Relaxed surfaces of La3VO6 (Cmc21)

Miller indices refer to the conventional cell with roughly a = 9.5 Å, b = 11.9 Å, c = 5.8 Å. A slab's termination, or an adsorbate's site, needn't be the most stable one. Unless it was free, the lattice is the bulk crystal's, which may come from another functional.

A (110) slab (6 La, 12 O and 2 V atoms, net moment 4 μB), relaxed in r2SCAN with the first 10 atoms held:
20
Lattice="5.7359 0 0 0 7.5631 0 0 0 22.3086" pbc="T T F"
La 5.517 2.784 9.69
O 4.172 0.824 9.894
O 1.304 1.043 10.068
La 5.726 6.59 10.38
O 1.474 4.456 10.508
O 4.342 3.107 11.801
La 2.858 0.973 11.929
O 4.172 6.52 12.241
O 1.304 6.739 12.415
La 2.65 4.779 12.618
La 2.59 0.813 8.189
O 2.046 3.083 8.194
O 1.767 6.252 8.444
V 2.488 4.669 8.952
O 4.274 4.844 9.264
O 1.406 2.719 13.045
V 5.356 2.894 13.356
O 4.635 1.311 13.865
O 4.914 4.48 14.115
La 5.458 6.75 14.119

A (110) slab (6 La, 12 O and 2 V atoms, net moment 4 μB), relaxed in r2SCAN with the first 10 atoms held:
20
Lattice="5.7359 0 0 0 7.5631 0 0 0 22.3086" pbc="T T F"
La 2.59 0.813 6.939
O 2.046 3.083 6.944
O 1.767 6.252 7.194
V 2.488 4.669 7.702
O 4.274 4.844 8.014
La 5.517 2.784 8.44
O 4.172 0.824 8.644
O 1.304 1.043 8.818
La 5.726 6.59 9.13
O 1.474 4.456 9.258
O 4.331 2.995 10.543
La 2.87 1.015 10.759
O 4.196 6.564 10.941
La 2.767 4.648 11.242
O 1.338 6.681 11.339
O 1.414 2.735 11.863
V 5.339 2.852 12.236
O 4.531 1.231 12.742
La 5.417 6.705 12.839
O 4.684 4.506 12.915

A (110) slab with OH added as an adsorbate (1 H, 6 La, 13 O and 2 V atoms, net moment 3 μB), relaxed in r2SCAN with the first 10 atoms held:
22
Lattice="5.7359 0 0 0 7.5631 0 0 0 22.3086" pbc="T T F"
La 2.59 0.813 6.939
O 2.046 3.083 6.944
O 1.767 6.252 7.194
V 2.488 4.669 7.702
O 4.274 4.844 8.014
La 5.517 2.784 8.44
O 4.172 0.824 8.644
O 1.304 1.043 8.818
La 5.726 6.59 9.13
O 1.474 4.456 9.258
O 4.351 2.975 10.596
La 2.861 0.965 10.735
O 4.183 6.54 10.986
O 1.275 6.741 11.142
La 2.707 4.743 11.381
O 1.412 2.677 11.852
V 5.374 2.802 12.129
O 4.69 1.281 12.695
O 4.902 4.366 12.833
La 5.568 6.632 12.881
O 2.066 5.777 13.567
H 2.225 5.216 14.332

A (110) slab (12 La, 24 O and 4 V atoms, net moment 8 μB), relaxed in r2SCAN+U with the first 20 atoms held:
40
Lattice="5.7422 7.5646 0 -5.7422 7.5646 0 0 0 22.3172" pbc="T T F"
La -0.22 2.784 8.445
La -0.22 10.349 8.445
O -1.566 8.388 8.645
O 4.176 8.388 8.645
O -4.438 8.609 8.821
O 1.305 8.609 8.821
La -0.009 6.591 9.132
La -0.009 14.155 9.132
O 1.469 4.459 9.264
O 1.469 12.024 9.264
O -1.402 3.106 10.55
O -1.402 10.67 10.55
La -2.88 8.539 10.681
La 2.862 8.539 10.681
O -1.566 6.52 10.993
O 4.176 6.52 10.993
O -4.438 6.742 11.169
O 1.305 6.742 11.169
La -3.091 4.781 11.369
La 2.651 4.781 11.369
O 1.825 2.98 6.85
O 1.825 10.544 6.85
La -3.188 8.364 6.985
La 2.554 8.364 6.984
O -4.111 6.334 7.112
O 1.63 6.333 7.112
V -3.306 4.666 7.593
V 2.436 4.666 7.593
O -1.481 4.826 7.94
O -1.481 12.39 7.94
O 1.391 2.74 11.876
O 1.391 10.304 11.876
V -0.434 2.9 12.222
V -0.434 10.464 12.221
O -1.242 8.796 12.699
O 4.5 8.796 12.7
La -0.317 6.768 12.829
La -0.317 14.332 12.829
O -1.046 4.586 12.964
O -1.044 12.151 12.964

A (110) slab with H2O added as an adsorbate (2 H, 12 La, 25 O and 4 V atoms, net moment 8 μB), relaxed in r2SCAN+U with the first 12 atoms held:
43
Lattice="5.7422 7.5646 0 -5.7422 7.5646 0 0 0 22.3172" pbc="T T F"
O 1.825 2.98 6.852
O 1.825 10.544 6.852
La -3.188 8.364 6.986
La 2.554 8.364 6.986
O -4.111 6.334 7.113
O 1.63 6.333 7.113
V -3.306 4.666 7.594
V 2.436 4.666 7.594
O -1.481 4.826 7.942
O -1.481 12.39 7.942
La -0.22 2.784 8.447
La -0.22 10.349 8.447
O 4.263 8.34 8.382
O -1.475 8.357 8.364
O 1.338 8.554 8.903
La 0.005 6.518 9.02
O -4.389 8.534 8.95
La 0.024 14.079 9.032
O 1.342 4.447 9.195
O 1.363 12.046 9.211
O -1.423 2.883 10.506
O -1.421 10.448 10.535
La -2.864 8.484 10.839
La 2.844 8.509 10.774
O -1.535 6.504 10.877
O 4.212 6.5 10.881
La 2.746 4.621 11.086
La -2.979 4.607 11.155
O 1.349 6.633 11.218
O -4.372 6.606 11.423
O 1.409 10.267 11.83
O 1.427 2.684 11.942
V -0.424 2.757 12.213
V -0.413 10.33 12.247
O 4.502 8.7 12.734
O -1.093 4.42 12.844
La -0.225 6.557 12.793
O -1.151 8.674 12.752
La -0.356 14.184 12.816
O -1.154 11.976 12.948
H 1.667 3.935 13.56
H 3.047 4.599 13.747
O 2.067 4.807 13.752

A (110) slab with H2O added as an adsorbate (2 H, 12 La, 25 O and 4 V atoms, net moment 8 μB), relaxed in r2SCAN+U with the first 12 atoms held:
43
Lattice="5.7422 7.5646 0 -5.7422 7.5646 0 0 0 22.3172" pbc="T T F"
O 1.825 2.98 6.852
O 1.825 10.544 6.852
La -3.188 8.364 6.986
La 2.554 8.364 6.986
O -4.111 6.334 7.113
O 1.63 6.333 7.113
V -3.306 4.666 7.594
V 2.436 4.666 7.594
O -1.481 4.826 7.942
O -1.481 12.39 7.942
La -0.22 2.784 8.447
La -0.22 10.349 8.447
O -1.485 8.341 8.383
O 4.267 8.361 8.364
O 1.336 8.525 8.927
O -4.401 8.559 8.927
La 0.019 6.505 9.034
La 0.005 14.074 9.023
O 1.383 4.469 9.229
O 1.348 12.008 9.188
O -1.431 2.916 10.503
O -1.427 10.433 10.536
La -2.9 8.5 10.77
La 2.856 8.509 10.806
O 4.201 6.548 10.875
O -1.546 6.554 10.883
La -3.021 4.612 11.12
La 2.801 4.64 11.165
O -4.409 6.59 11.197
O 1.367 6.61 11.407
O 1.41 10.256 11.833
O 1.408 2.754 11.972
V -0.455 2.849 12.221
V -0.406 10.367 12.247
O 4.536 8.755 12.709
La -0.35 6.628 12.813
O -1.25 8.747 12.831
O -1.024 12.056 12.847
La -0.22 14.272 12.794
O -1.175 4.481 12.864
H -4.11 9.174 13.255
O -3.823 8.332 13.707
H -2.845 8.469 13.699

A (110) slab with H2O added as an adsorbate (2 H, 12 La, 25 O and 4 V atoms, net moment 8 μB), relaxed in r2SCAN+U with the first 12 atoms held:
43
Lattice="5.7422 7.5646 0 -5.7422 7.5646 0 0 0 22.3172" pbc="T T F"
O 1.825 2.98 6.852
O 1.825 10.544 6.852
La -3.188 8.364 6.986
La 2.554 8.364 6.986
O -4.111 6.334 7.113
O 1.63 6.333 7.113
V -3.306 4.666 7.594
V 2.436 4.666 7.594
O -1.481 4.826 7.942
O -1.481 12.39 7.942
La -0.22 2.784 8.447
La -0.22 10.349 8.447
O 4.237 8.322 8.435
O -1.498 8.386 8.388
O -4.405 8.508 8.949
O 1.327 8.577 8.868
La -0.007 6.52 8.999
La 0.013 14.051 9.051
O 1.352 4.427 9.205
O 1.371 12.051 9.225
O -1.406 2.893 10.498
O -1.413 10.498 10.576
La 2.874 8.479 10.714
La -2.894 8.467 10.833
O 4.214 6.415 10.94
O -1.567 6.507 10.852
O 1.295 6.666 11.048
La -2.948 4.628 11.171
La 2.62 4.623 11.212
O -4.408 6.605 11.509
O 1.499 10.18 11.781
O 1.428 2.637 11.874
V -0.31 10.191 12.114
V -0.404 2.773 12.204
O 4.516 8.724 12.725
O -1.068 4.43 12.833
La -0.139 6.554 12.785
O -1.114 8.659 12.776
La -0.443 14.238 12.861
O -0.985 11.769 13.157
O 2.19 5.753 13.479
H -1.472 11.446 13.921
H 2.224 5.201 14.266

A (110) slab (12 La, 24 O and 4 V atoms, net moment 8 μB), relaxed in r2SCAN+U with the first 12 atoms held:
40
Lattice="5.7422 7.5646 0 -5.7422 7.5646 0 0 0 22.3172" pbc="T T F"
O 1.825 2.98 6.852
O 1.825 10.544 6.852
La -3.188 8.364 6.986
La 2.554 8.364 6.986
O -4.111 6.334 7.113
O 1.63 6.333 7.113
V -3.306 4.666 7.594
V 2.436 4.666 7.594
O -1.481 4.826 7.942
O -1.481 12.39 7.942
La -0.22 2.784 8.447
La -0.22 10.349 8.447
O -1.467 8.35 8.35
O 4.27 8.349 8.359
O -4.405 8.532 8.929
O 1.339 8.534 8.925
La 0.006 6.51 9.019
La 0.003 14.074 9.018
O 1.357 4.475 9.205
O 1.356 12.043 9.206
O -1.44 2.888 10.503
O -1.442 10.449 10.505
La -2.905 8.507 10.81
La 2.841 8.506 10.804
O -1.543 6.52 10.858
O 4.2 6.519 10.858
La -3.001 4.602 11.149
La 2.742 4.602 11.146
O -4.37 6.608 11.416
O 1.37 6.61 11.4
O 1.394 2.701 11.833
O 1.394 10.259 11.828
V -0.431 2.787 12.217
V -0.429 10.35 12.216
O -1.235 8.719 12.738
O 4.504 8.722 12.735
La -0.358 6.621 12.796
La -0.363 14.185 12.801
O -1.127 4.442 12.858
O -1.124 12.005 12.856

A (110) slab (12 La, 24 O and 4 V atoms, net moment 8 μB), relaxed in r2SCAN+U with the first 12 atoms held:
40
Lattice="5.7422 7.5646 0 -5.7422 7.5646 0 0 0 22.3172" pbc="T T F"
O 1.825 2.98 6.852
O 1.825 10.544 6.852
La -3.188 8.364 6.986
La 2.554 8.364 6.986
O -4.111 6.334 7.113
O 1.63 6.333 7.113
V -3.306 4.666 7.594
V 2.436 4.666 7.594
O -1.481 4.826 7.942
O -1.481 12.39 7.942
La -0.22 2.784 8.447
La -0.22 10.349 8.447
O -1.112 8.35 7.719
O 4.63 8.35 7.718
La -0.039 6.551 8.88
La -0.04 14.116 8.879
O -4.275 8.506 9.058
O 1.468 8.506 9.058
O 1.325 4.552 9.197
O 1.325 12.117 9.197
O -1.486 2.748 10.496
O -1.485 10.312 10.497
O -1.515 6.571 10.804
O 4.228 6.572 10.803
La -2.999 4.615 11.099
La 2.744 4.615 11.098
La -3.038 8.497 11.087
La 2.704 8.497 11.085
O 1.49 6.55 11.797
O -4.249 6.551 11.803
O 1.35 2.77 11.874
O 1.351 10.333 11.876
V -0.482 2.771 12.225
V -0.482 10.335 12.226
O -1.229 4.401 12.829
O -1.231 8.713 12.836
O 4.512 8.713 12.836
O -1.229 11.966 12.83
La -0.44 6.563 12.851
La -0.441 14.128 12.851

A (350) slab (24 La, 48 O and 8 V atoms, net moment 16 μB), relaxed in r2SCAN+U with the first 40 atoms held:
80
Lattice="5.7422 0 0 0 29.4915 0 0 0 22.2186" pbc="T T F"
O 1.469 11.996 8.46
O 4.498 25.59 8.469
O 1.469 21.603 8.629
La 2.651 4.457 8.688
O 1.462 2.233 8.781
O 4.176 6.235 8.759
O 4.176 15.955 8.843
V 2.438 19.975 8.844
La 5.522 28.152 8.824
La 5.733 14.093 8.866
V 5.309 2.386 8.984
O 1.305 6.406 8.985
La 2.862 8.267 8.962
O 4.333 20.128 9.046
La 2.651 23.7 9.004
O 1.305 16.125 9.069
La 5.522 17.903 9.139
O 4.341 0.757 9.199
O 4.341 10.364 9.367
O 1.627 26.261 9.358
O 4.498 3.424 10.36
O 1.469 19.321 10.351
O 1.469 28.928 10.519
La 2.651 11.781 10.579
O 4.176 13.56 10.65
La 5.522 5.985 10.714
O 1.462 9.557 10.672
O 4.176 23.279 10.733
V 2.438 27.299 10.734
La 5.733 21.417 10.756
La 2.651 1.533 10.894
V 5.309 9.71 10.875
O 1.305 13.73 10.876
La 2.862 15.592 10.853
O 4.333 27.452 10.937
O 1.305 23.45 10.959
La 5.522 25.228 11.03
O 4.341 8.081 11.09
O 1.627 4.094 11.249
O 4.341 17.689 11.258
O 1.5 4.878 6.824
O 1.785 14.432 6.856
O 1.352 24.614 6.891
La 0.125 6.623 7.028
O 4.388 18.357 7.003
O 4.091 28.411 6.991
O 4.239 8.596 7.059
La 5.417 20.522 7.076
La 2.623 26.757 7.081
La 2.922 0.94 7.241
V 2.601 12.911 7.24
La 2.697 16.702 7.237
O 1.404 28.567 7.248
La 5.494 10.323 7.26
O 4.331 12.709 7.297
O 4.518 22.846 7.326
O 1.244 8.709 7.352
V 5.437 24.377 7.361
O 4.227 2.836 7.551
O 1.448 18.951 7.552
O 4.318 10.732 12.166
O 1.355 26.849 12.166
V 2.566 5.306 12.356
O 1.647 6.839 12.39
O 1.459 16.977 12.418
O 4.116 20.975 12.365
O 4.275 1.118 12.471
La 5.569 12.981 12.481
V 5.472 16.773 12.478
La 2.622 19.362 12.459
La 0.051 28.745 12.477
La 5.495 2.929 12.638
La 2.547 9.16 12.641
O 1.22 1.273 12.727
O 1.516 11.327 12.714
O 1.369 21.09 12.66
La 2.995 23.061 12.691
O 4.223 5.071 12.829
O 4.659 15.252 12.863
O 4.369 24.808 12.894

A (350) slab with OH added as an adsorbate (1 H, 24 La, 49 O and 8 V atoms, net moment 15 μB), relaxed in r2SCAN+U with the first 22 atoms held:
82
Lattice="5.7422 0 0 0 29.4915 0 0 0 22.2186" pbc="T T F"
O 1.5 4.878 6.824
O 1.785 14.432 6.857
O 1.352 24.614 6.891
La 0.125 6.623 7.028
O 4.388 18.357 7.003
O 4.091 28.411 6.992
O 4.239 8.596 7.06
La 5.417 20.522 7.076
La 2.623 26.757 7.081
La 2.922 0.94 7.241
V 2.601 12.911 7.24
La 2.697 16.702 7.237
O 1.404 28.567 7.248
La 5.494 10.323 7.26
O 4.331 12.709 7.297
O 4.518 22.846 7.326
O 1.244 8.709 7.352
V 5.437 24.377 7.362
O 4.227 2.836 7.552
O 1.448 18.951 7.552
O 1.469 11.996 8.461
O 4.498 25.59 8.469
O 1.408 21.526 8.464
La 2.639 4.463 8.639
O 1.476 2.071 8.81
V 2.427 19.966 8.845
La 5.505 28.205 8.804
O 4.306 6.203 8.866
La 2.911 8.201 8.881
La 5.706 14.075 8.873
O 4.127 15.957 8.851
V 5.321 2.331 8.959
La 2.619 23.583 8.953
O 1.364 6.409 9.126
O 1.317 16.184 9.101
O 4.333 20.208 9.088
O 4.261 0.664 9.213
La 5.488 17.88 9.262
O 1.811 26.378 9.386
O 4.57 10.431 9.507
O 1.541 19.324 10.363
O 4.588 3.153 10.465
La 2.559 11.684 10.489
O 1.554 9.244 10.59
O 4.111 13.543 10.607
O 4.135 23.218 10.576
O 1.425 28.865 10.601
La 5.641 6.258 10.893
La 2.794 15.545 10.925
La 0.002 21.416 10.894
O 1.332 23.466 10.907
V 2.365 27.309 10.881
La 2.688 1.575 10.989
O 1.197 13.736 10.952
O 4.167 27.48 10.974
V 5.404 9.945 11.142
La 5.41 25.173 11.201
O 1.584 4.046 11.407
O 4.321 17.582 11.432
O 4.497 8.322 11.518
O 1.404 26.763 12.21
O 0.896 11.015 12.261
O 3.933 11.004 12.282
O 4.089 20.931 12.401
La 5.326 12.935 12.47
O 1.394 16.959 12.503
La 2.609 19.254 12.479
O 4.24 1.061 12.632
O 4.308 5.134 12.638
O 1.707 6.846 12.569
La 2.525 8.966 12.61
La 5.71 28.919 12.585
O 1.202 1.206 12.746
V 2.481 5.144 12.722
V 5.408 16.677 12.654
O 1.373 21.057 12.741
La 2.928 22.934 12.66
La 5.545 3.07 12.754
O 4.505 15.213 13.001
O 4.413 24.599 12.993
O 1.555 4.221 14.196
H 1.483 4.714 15.016

A (350) slab with OH added as an adsorbate (1 H, 24 La, 49 O and 8 V atoms, net moment 15 μB), relaxed in r2SCAN+U with the first 22 atoms held:
82
Lattice="5.7422 0 0 0 29.4915 0 0 0 22.2186" pbc="T T F"
O 1.5 4.878 6.824
O 1.785 14.432 6.857
O 1.352 24.614 6.891
La 0.125 6.623 7.028
O 4.388 18.357 7.003
O 4.091 28.411 6.992
O 4.239 8.596 7.06
La 5.417 20.522 7.076
La 2.623 26.757 7.081
La 2.922 0.94 7.241
V 2.601 12.911 7.24
La 2.697 16.702 7.237
O 1.404 28.567 7.248
La 5.494 10.323 7.26
O 4.331 12.709 7.297
O 4.518 22.846 7.326
O 1.244 8.709 7.352
V 5.437 24.377 7.362
O 4.227 2.836 7.552
O 1.448 18.951 7.552
O 1.469 11.996 8.461
O 4.498 25.59 8.469
O 1.408 21.536 8.475
O 1.323 2.134 8.744
La 2.618 4.5 8.659
V 2.422 19.987 8.849
La 5.538 28.102 8.835
O 4.298 6.215 8.874
La 2.912 8.226 8.882
La 5.705 14.095 8.87
O 4.126 15.95 8.852
V 5.277 2.332 8.965
La 2.62 23.641 8.983
O 1.362 6.414 9.122
O 1.312 16.175 9.103
O 4.334 20.2 9.091
O 4.317 0.754 9.163
La 5.488 17.897 9.262
O 1.756 26.39 9.305
O 4.548 10.401 9.505
O 4.612 3.187 10.307
O 1.533 19.312 10.357
La 2.545 11.7 10.492
O 1.516 9.2 10.605
O 4.103 13.533 10.605
O 4.13 23.241 10.603
O 1.368 28.974 10.563
V 2.395 27.321 10.849
La 5.657 6.332 10.911
La 2.791 15.562 10.926
La 5.733 21.453 10.888
O 1.333 23.487 10.923
La 2.644 1.495 11.043
O 1.188 13.73 10.955
O 4.286 27.561 11.005
V 5.379 9.949 11.153
La 5.438 25.223 11.302
O 1.59 4.017 11.385
O 4.317 17.56 11.431
O 4.479 8.33 11.558
O 0.882 11.009 12.256
O 3.911 10.999 12.285
O 1.308 26.809 12.251
O 4.081 20.927 12.393
O 4.321 5.082 12.53
La 5.315 12.957 12.468
O 1.393 16.943 12.508
La 2.596 19.274 12.475
O 4.274 1.156 12.551
O 1.725 6.833 12.585
La 2.495 8.993 12.627
La 0 28.84 12.551
V 2.498 5.125 12.675
V 5.408 16.673 12.653
O 1.357 21.057 12.736
La 2.925 22.95 12.674
O 1.24 1.23 12.803
La 5.595 3.048 12.818
O 4.499 15.202 13.001
O 4.405 24.579 13.064
O 1.56 4.295 14.206
H 1.427 4.899 14.942

A (350) slab with OH added as an adsorbate (1 H, 24 La, 49 O and 8 V atoms, net moment 13 μB), relaxed in r2SCAN+U with the first 22 atoms held:
82
Lattice="5.7422 0 0 0 29.4915 0 0 0 22.2186" pbc="T T F"
O 1.5 4.878 6.824
O 1.785 14.432 6.857
O 1.352 24.614 6.891
La 0.125 6.623 7.028
O 4.388 18.357 7.003
O 4.091 28.411 6.992
O 4.239 8.596 7.06
La 5.417 20.522 7.076
La 2.623 26.757 7.081
La 2.922 0.94 7.241
V 2.601 12.911 7.24
La 2.697 16.702 7.237
O 1.404 28.567 7.248
La 5.494 10.323 7.26
O 4.331 12.709 7.297
O 4.518 22.846 7.326
O 1.244 8.709 7.352
V 5.437 24.377 7.362
O 4.227 2.836 7.552
O 1.448 18.951 7.552
O 1.469 11.996 8.461
O 4.498 25.59 8.469
O 1.404 21.53 8.477
O 1.321 2.132 8.744
La 2.618 4.501 8.659
La 5.538 28.103 8.834
O 4.298 6.214 8.876
La 2.912 8.225 8.883
La 5.701 14.095 8.874
O 4.122 15.96 8.86
V 2.419 19.983 8.862
V 5.277 2.333 8.969
La 2.613 23.636 8.979
O 1.361 6.414 9.125
O 1.315 16.174 9.09
O 4.33 20.196 9.089
O 4.315 0.754 9.164
La 5.494 17.896 9.249
O 1.753 26.39 9.302
O 4.553 10.402 9.506
O 4.611 3.193 10.304
O 1.527 19.31 10.369
La 2.553 11.697 10.49
O 1.522 9.198 10.609
O 4.104 13.54 10.611
O 4.121 23.242 10.6
O 1.37 28.973 10.562
V 2.393 27.318 10.847
La 5.658 6.326 10.913
O 1.2 13.718 10.941
La 2.771 15.556 10.921
La 5.714 21.45 10.893
O 1.322 23.484 10.916
La 2.645 1.494 11.046
O 4.284 27.561 11.003
V 5.386 9.953 11.155
La 5.43 25.223 11.295
O 1.59 4.013 11.395
O 4.327 17.6 11.46
O 4.488 8.332 11.563
O 1.306 26.803 12.247
O 0.889 11.018 12.253
O 3.92 11.007 12.286
O 4.046 20.93 12.384
O 4.281 1.156 12.546
O 4.327 5.075 12.535
La 5.326 12.964 12.467
O 1.382 16.925 12.499
La 2.559 19.284 12.514
La 0.001 28.836 12.549
O 1.736 6.828 12.586
La 2.505 8.991 12.626
V 5.398 16.68 12.576
V 2.503 5.12 12.684
La 2.908 22.959 12.671
O 1.244 1.221 12.806
La 5.601 3.045 12.828
O 1.329 21.07 12.751
O 4.542 15.224 13.014
O 4.394 24.583 13.057
O 1.593 4.26 14.214
H 1.521 4.81 14.997

A (350) slab (24 La, 48 O and 8 V atoms, net moment 16 μB), relaxed in r2SCAN+U with the first 22 atoms held:
80
Lattice="5.7422 0 0 0 29.4915 0 0 0 22.2186" pbc="T T F"
O 1.5 4.878 6.824
O 1.785 14.432 6.857
O 1.352 24.614 6.891
La 0.125 6.623 7.028
O 4.388 18.357 7.003
O 4.091 28.411 6.992
O 4.239 8.596 7.06
La 5.417 20.522 7.076
La 2.623 26.757 7.081
La 2.922 0.94 7.241
V 2.601 12.911 7.24
La 2.697 16.702 7.237
O 1.404 28.567 7.248
La 5.494 10.323 7.26
O 4.331 12.709 7.297
O 4.518 22.846 7.326
O 1.244 8.709 7.352
V 5.437 24.377 7.362
O 4.227 2.836 7.552
O 1.448 18.951 7.552
O 1.469 11.996 8.461
O 4.498 25.59 8.469
O 1.408 21.536 8.475
O 1.327 2.116 8.723
La 2.625 4.508 8.66
V 2.422 19.985 8.849
La 5.54 28.105 8.836
O 4.296 6.229 8.871
La 2.906 8.232 8.885
La 5.7 14.092 8.872
O 4.123 15.95 8.853
V 5.289 2.328 8.956
La 2.622 23.637 8.98
O 1.364 6.419 9.112
O 1.308 16.176 9.101
O 4.332 20.202 9.091
O 4.321 0.755 9.161
La 5.486 17.896 9.263
O 1.758 26.4 9.308
O 4.534 10.404 9.507
O 4.654 3.179 10.314
O 1.53 19.315 10.357
La 2.529 11.696 10.503
O 1.468 9.156 10.626
O 4.091 13.529 10.604
O 4.132 23.243 10.603
O 1.369 28.979 10.577
La 5.666 6.412 10.91
La 2.784 15.56 10.926
La 5.733 21.453 10.887
O 1.335 23.49 10.921
V 2.405 27.321 10.851
La 2.663 1.489 11.042
O 1.178 13.732 10.957
O 4.292 27.568 11.013
V 5.35 9.961 11.163
O 1.687 3.925 11.332
La 5.441 25.225 11.302
O 4.31 17.565 11.428
O 4.44 8.35 11.572
O 0.868 11.013 12.254
O 3.891 11.011 12.294
O 1.32 26.808 12.255
V 2.638 5.172 12.44
O 4.079 20.929 12.391
O 4.338 1.187 12.512
La 5.299 12.957 12.472
O 1.385 16.947 12.505
La 2.594 19.276 12.474
O 4.497 5.077 12.554
O 1.728 6.813 12.593
La 2.459 8.979 12.65
La 0.035 28.839 12.567
La 5.637 3.05 12.737
V 5.4 16.678 12.65
O 1.357 21.061 12.735
La 2.926 22.952 12.672
O 1.293 1.215 12.858
O 4.487 15.209 12.994
O 4.408 24.582 13.063

A (350) slab with O added as an adsorbate (24 La, 49 O and 8 V atoms, net moment 14 μB), relaxed in r2SCAN+U with the first 22 atoms held:
81
Lattice="5.7422 0 0 0 29.4915 0 0 0 22.2186" pbc="T T F"
O 1.5 4.878 6.824
O 1.785 14.432 6.857
O 1.352 24.614 6.891
La 0.125 6.623 7.028
O 4.388 18.357 7.003
O 4.091 28.411 6.992
O 4.239 8.596 7.06
La 5.417 20.522 7.076
La 2.623 26.757 7.081
La 2.922 0.94 7.241
V 2.601 12.911 7.24
La 2.697 16.702 7.237
O 1.404 28.567 7.248
La 5.494 10.323 7.26
O 4.331 12.709 7.297
O 4.518 22.846 7.326
O 1.244 8.709 7.352
V 5.437 24.377 7.362
O 4.227 2.836 7.552
O 1.448 18.951 7.552
O 1.469 11.996 8.461
O 4.498 25.59 8.469
O 1.406 21.53 8.477
La 2.64 4.423 8.6
O 1.5 2.162 8.85
O 4.283 6.2 8.847
La 5.525 28.136 8.832
La 2.898 8.201 8.872
La 5.708 14.095 8.872
O 4.128 15.937 8.851
V 2.423 19.989 8.852
V 5.338 2.349 8.981
La 2.62 23.659 8.985
O 1.318 6.397 9.14
O 1.314 16.16 9.11
O 4.336 20.185 9.095
O 4.298 0.701 9.198
La 5.491 17.897 9.263
O 1.778 26.34 9.32
O 4.574 10.371 9.519
O 1.537 19.293 10.354
O 4.692 3.276 10.496
La 2.546 11.678 10.484
O 1.578 9.188 10.627
O 4.106 13.498 10.606
O 4.133 23.232 10.6
O 1.4 28.92 10.582
La 5.546 6.13 10.8
La 2.799 15.55 10.929
La 5.735 21.452 10.887
O 1.337 23.474 10.926
V 2.415 27.268 10.861
La 2.728 1.406 10.978
O 1.193 13.7 10.964
O 4.304 27.547 11.04
V 5.396 9.879 11.155
La 5.446 25.216 11.295
O 1.62 4.258 11.398
O 4.327 17.525 11.436
O 4.497 8.236 11.529
O 3.908 10.91 12.276
O 0.881 10.965 12.261
O 1.324 26.769 12.268
O 4.082 20.912 12.389
La 5.323 12.926 12.458
O 1.407 16.914 12.513
La 2.598 19.27 12.476
La 0.038 28.814 12.547
O 1.676 6.72 12.597
La 2.548 8.977 12.615
O 4.257 1.087 12.659
O 1.211 1.293 12.706
O 4.052 5.09 12.716
V 5.424 16.64 12.651
O 1.357 21.042 12.736
La 2.929 22.947 12.674
La 5.511 2.97 12.823
V 2.33 5.108 12.751
O 4.516 15.161 12.991
O 4.413 24.56 13.061
O 1.643 4.326 14.042

A (350) slab with O added as an adsorbate (24 La, 49 O and 8 V atoms, net moment 14 μB), relaxed in r2SCAN+U with the first 22 atoms held:
81
Lattice="5.7422 0 0 0 29.4915 0 0 0 22.2186" pbc="T T F"
O 1.5 4.878 6.824
O 1.785 14.432 6.857
O 1.352 24.614 6.891
La 0.125 6.623 7.028
O 4.388 18.357 7.003
O 4.091 28.411 6.992
O 4.239 8.596 7.06
La 5.417 20.522 7.076
La 2.623 26.757 7.081
La 2.922 0.94 7.241
V 2.601 12.911 7.24
La 2.697 16.702 7.237
O 1.404 28.567 7.248
La 5.494 10.323 7.26
O 4.331 12.709 7.297
O 4.518 22.846 7.326
O 1.244 8.709 7.352
V 5.437 24.377 7.362
O 4.227 2.836 7.552
O 1.448 18.951 7.552
O 1.469 11.996 8.461
O 4.498 25.59 8.469
O 1.409 21.536 8.473
La 2.608 4.503 8.655
O 1.319 2.137 8.755
V 2.424 19.985 8.847
La 5.541 28.104 8.836
O 4.287 6.198 8.858
La 2.91 8.223 8.877
La 5.705 14.089 8.875
O 4.126 15.948 8.852
V 5.274 2.34 8.974
La 2.622 23.635 8.982
O 1.34 6.418 9.11
O 1.314 16.172 9.105
O 4.335 20.2 9.091
O 4.318 0.759 9.17
La 5.489 17.892 9.263
O 1.754 26.399 9.303
O 4.557 10.382 9.509
O 4.604 3.201 10.309
O 1.535 19.312 10.356
La 2.541 11.683 10.496
O 1.55 9.218 10.601
O 4.103 13.52 10.606
O 4.134 23.24 10.601
O 1.384 28.982 10.563
V 2.399 27.323 10.848
La 5.635 6.259 10.887
La 2.793 15.552 10.927
La 5.736 21.45 10.889
O 1.336 23.488 10.922
O 1.188 13.722 10.962
O 4.292 27.571 11.004
La 2.659 1.495 11.054
V 5.385 9.928 11.159
La 5.44 25.222 11.298
O 1.522 4.136 11.357
O 4.321 17.555 11.432
O 4.506 8.296 11.57
O 1.311 26.813 12.247
O 0.877 10.997 12.261
O 3.906 10.962 12.279
O 4.086 20.93 12.396
O 4.181 5.022 12.524
O 1.739 6.773 12.484
La 5.312 12.937 12.469
O 1.398 16.942 12.503
La 2.604 19.271 12.471
La 0.003 28.843 12.545
O 4.271 1.148 12.572
La 2.51 8.954 12.614
V 5.414 16.664 12.65
V 2.406 5.061 12.744
O 1.363 21.055 12.732
La 2.928 22.949 12.675
O 1.23 1.252 12.784
La 5.595 3.057 12.89
O 4.507 15.193 12.995
O 4.404 24.586 13.057
O 1.619 4.288 14.029
